Relaxed surfaces of CsZnGaTe3 (C2/c)

Miller indices refer to the conventional cell with roughly a = 12.1 Å, b = 12.1 Å, c = 23.9 Å, beta = 97.2°. A slab's termination, or an adsorbate's site, needn't be the most stable one. Unless it was free, the lattice is the bulk crystal's, which may come from another functional.

A (001) slab (8 Cs, 8 Ga, 24 Te and 8 Zn atoms), relaxed in r2SCAN:
48
Lattice="8.5405 0 0 0 8.5405 0 0 0 37.386" pbc="T T F"
Te 8.539 1.058 8.132
Te 8.539 5.349 8.133
Cs 4.27 1.05 8.743
Cs 4.27 5.357 8.746
Ga 8.54 3.203 9.699
Ga 8.539 7.474 9.732
Te 2.203 3.203 11.126
Te 6.336 3.203 11.127
Te 2.194 7.474 11.182
Te 6.345 7.474 11.183
Zn 2.091 1.108 12.715
Zn 6.449 1.109 12.716
Zn 2.091 5.299 12.714
Zn 6.449 5.299 12.716
Te 4.269 0.984 14.245
Te 4.269 5.424 14.245
Te 0.001 0.971 14.308
Te 0.001 5.436 14.307
Ga 4.269 3.204 15.62
Ga 0.001 3.204 15.653
Cs 2.151 7.474 16.875
Cs 6.389 7.473 16.868
Te 2.145 3.204 17.238
Te 6.395 3.204 17.233
Te 8.53 7.472 20.148
Te 4.281 7.472 20.153
Cs 4.287 3.202 20.518
Cs 8.524 3.202 20.511
Ga 2.134 7.472 21.733
Ga 6.407 7.472 21.766
Te 2.135 1.164 23.078
Te 6.407 1.152 23.141
Te 2.135 5.24 23.079
Te 6.407 5.252 23.141
Zn 0.044 1.027 24.671
Zn 4.227 1.027 24.67
Zn 0.044 5.377 24.672
Zn 4.227 5.377 24.67
Te 4.33 3.202 26.203
Te 8.482 3.202 26.204
Te 4.34 7.472 26.259
Te 8.472 7.472 26.26
Ga 2.136 3.202 27.654
Ga 2.136 7.473 27.687
Cs 6.406 1.086 28.643
Cs 6.406 5.318 28.64
Te 2.137 1.077 29.254
Te 2.137 5.327 29.253

A (11-1) slab (16 Cs, 16 Ga, 48 Te and 16 Zn atoms), relaxed in r2SCAN:
96
Lattice="8.5405 0 0 -2.1353 24.7687 0 0 0 33.3538" pbc="T T F"
Te 3.283 5.455 8.424
Te 7.392 5.459 8.423
Ga 1.068 6.555 8.861
Te 5.337 18.442 9.41
Te 1.066 18.412 9.452
Cs 5.336 8.563 9.622
Te 1.07 8.963 9.878
Cs 3.205 0.197 10.39
Cs 7.47 0.188 10.412
Zn -1.101 17.367 10.482
Zn 3.235 17.367 10.482
Cs 1.066 12.636 10.817
Zn 3.189 4.775 10.953
Zn 7.486 4.777 10.952
Te -1.063 21.848 11.029
Te 3.196 21.846 11.029
Te 5.337 12.375 11.051
Te 1.066 3.176 11.306
Te 5.339 3.207 11.291
Ga 1.066 20.28 11.334
Ga 5.337 20.297 11.314
Ga 1.068 8.071 12.374
Te -0.976 15.743 12.433
Te 3.109 15.744 12.433
Te 3.311 6.766 12.674
Te 7.365 6.768 12.673
Ga 5.337 14.298 12.692
Ga 1.067 2.414 13.801
Ga 5.338 2.431 13.797
Te 1.066 19.386 13.789
Te 5.337 19.413 13.772
Cs 5.338 9.882 13.948
Te 1.069 10.161 13.998
Zn -1.096 17.833 14.074
Zn 3.229 17.834 14.074
Te 3.211 0.864 14.245
Te 7.465 0.863 14.254
Zn 3.169 5.766 15.087
Zn 7.507 5.767 15.086
Cs 3.192 22.447 15.137
Cs -1.057 22.453 15.135
Cs 1.067 13.851 15.218
Te 5.336 13.545 15.266
Te 1.067 4.266 15.635
Te 5.339 4.301 15.613
Ga 1.068 9.148 16.456
Te -0.977 16.96 16.563
Te 3.11 16.96 16.563
Te 3.295 7.808 16.791
Te 7.382 7.809 16.79
Ga 5.337 15.62 16.898
Te 1.067 20.468 17.741
Te 5.338 20.503 17.719
Cs 5.339 10.918 18.135
Te 1.069 11.223 18.088
Cs 3.213 2.322 18.217
Cs 7.463 2.316 18.219
Zn -1.102 19.001 18.268
Zn 3.236 19.003 18.267
Te -1.059 23.906 19.1
Te 3.195 23.905 19.109
Zn 3.176 6.935 19.28
Zn 7.501 6.936 19.28
Te 5.336 14.608 19.356
Cs 1.067 14.887 19.405
Te 1.068 5.356 19.582
Te 5.339 5.383 19.565
Ga 1.067 22.338 19.557
Ga 5.339 22.355 19.552
Ga 1.068 10.471 20.662
Te -0.96 18 20.681
Te 3.094 18.002 20.68
Te 3.296 9.025 20.921
Te 7.381 9.025 20.921
Ga 5.337 16.697 20.98
Ga 1.068 4.472 22.039
Ga 5.339 4.489 22.02
Te 5.339 21.592 22.047
Te 1.067 21.562 22.063
Te 3.209 2.922 22.325
Te 7.468 2.921 22.325
Te 1.068 12.394 22.303
Zn -1.081 19.992 22.402
Zn 3.217 19.994 22.4
Cs 5.339 12.133 22.536
Zn 3.171 7.401 22.872
Zn 7.506 7.402 22.872
Cs -1.064 24.581 22.942
Cs 3.2 24.571 22.963
Te 5.335 15.806 23.476
Cs 1.069 16.205 23.732
Te 1.068 6.326 23.944
Te 5.339 6.357 23.902
Ga 5.337 18.214 24.493
Te -0.987 19.309 24.931
Te 3.122 19.313 24.93

A (110) slab (16 Cs, 16 Ga, 48 Te and 16 Zn atoms), relaxed in r2SCAN:
96
Lattice="8.5405 0 0 -2.1353 24.0213 0 0 0 32.8195" pbc="T T F"
Te 1.068 4.598 8.167
Te 5.339 4.625 8.199
Cs 5.343 10.598 8.56
Te 1.068 10.772 8.695
Zn 3.174 5.838 9.036
Zn 7.503 5.839 9.037
Te -0.997 16.852 9.207
Te 3.132 16.854 9.208
Ga 5.337 15.834 9.833
Te 3.207 1.52 10.342
Te 7.47 1.518 10.342
Cs -1.063 22.378 10.275
Cs 3.199 22.368 10.257
Ga 1.068 3.098 10.36
Ga 5.339 3.114 10.373
Te 3.304 7.763 10.688
Te 7.374 7.764 10.689
Ga 1.069 9.223 10.67
Cs 1.068 13.961 10.808
Te 5.336 13.621 11.252
Zn -1.085 17.951 11.583
Zn 3.22 17.953 11.584
Te 1.067 19.549 11.656
Te 5.339 19.589 11.669
Te 1.068 4.388 12.632
Te 5.339 4.401 12.648
Zn 3.184 5.987 12.655
Zn 7.493 5.988 12.656
Cs 5.338 10.155 13.079
Te 1.069 10.451 13.06
Ga 5.337 14.943 13.57
Te -0.963 16.278 13.616
Te 3.097 16.28 13.617
Ga 1.067 20.741 13.994
Ga 5.339 20.764 13.998
Te -1.058 22.366 14.18
Te 3.193 22.363 14.172
Cs 3.213 1.639 14.499
Cs 7.463 1.632 14.497
Te 3.293 7.297 14.948
Te 7.384 7.299 14.949
Ga 1.069 8.685 15.014
Cs 1.067 13.521 15.424
Te 5.335 13.176 15.537
Zn -1.106 17.671 15.831
Zn 3.24 17.672 15.831
Te 1.067 19.203 16.098
Te 5.338 19.249 16.118
Te 1.067 4.014 16.701
Te 5.339 4.059 16.722
Zn 3.165 5.59 16.988
Zn 7.511 5.591 16.988
Te 1.07 10.086 17.283
Cs 5.338 9.741 17.395
Ga 5.336 14.577 17.805
Te -0.979 15.963 17.871
Te 3.112 15.965 17.871
Cs -1.058 21.631 18.323
Cs 3.192 21.623 18.321
Te 3.212 0.899 18.648
Te 7.463 0.896 18.64
Ga 1.067 2.499 18.822
Ga 5.338 2.521 18.825
Te 3.309 6.982 19.203
Te 7.368 6.984 19.203
Ga 1.068 8.319 19.249
Cs 1.067 13.107 19.741
Te 5.336 12.812 19.76
Zn -1.088 17.274 20.164
Zn 3.221 17.275 20.165
Te 1.066 18.861 20.172
Te 5.337 18.875 20.187
Te 1.067 3.673 21.151
Te 5.338 3.713 21.163
Zn 3.185 5.309 21.236
Zn 7.49 5.311 21.236
Te 1.069 9.641 21.568
Cs 5.337 9.301 22.012
Ga 5.336 14.039 22.15
Te -0.968 15.498 22.131
Te 3.101 15.499 22.131
Ga 1.066 20.149 22.446
Cs 7.469 0.884 22.544
Ga 5.337 20.164 22.46
Te -1.065 21.744 22.477
Te 3.198 21.742 22.478
Cs 3.206 0.894 22.562
Ga 1.068 7.428 22.987
Te 3.273 6.408 23.612
Te 7.402 6.41 23.612
Zn -1.097 17.423 23.783
Zn 3.231 17.424 23.783
Te 5.337 12.49 24.125
Cs 1.062 12.664 24.26
Te 1.066 18.637 24.621
Te 5.337 18.664 24.653
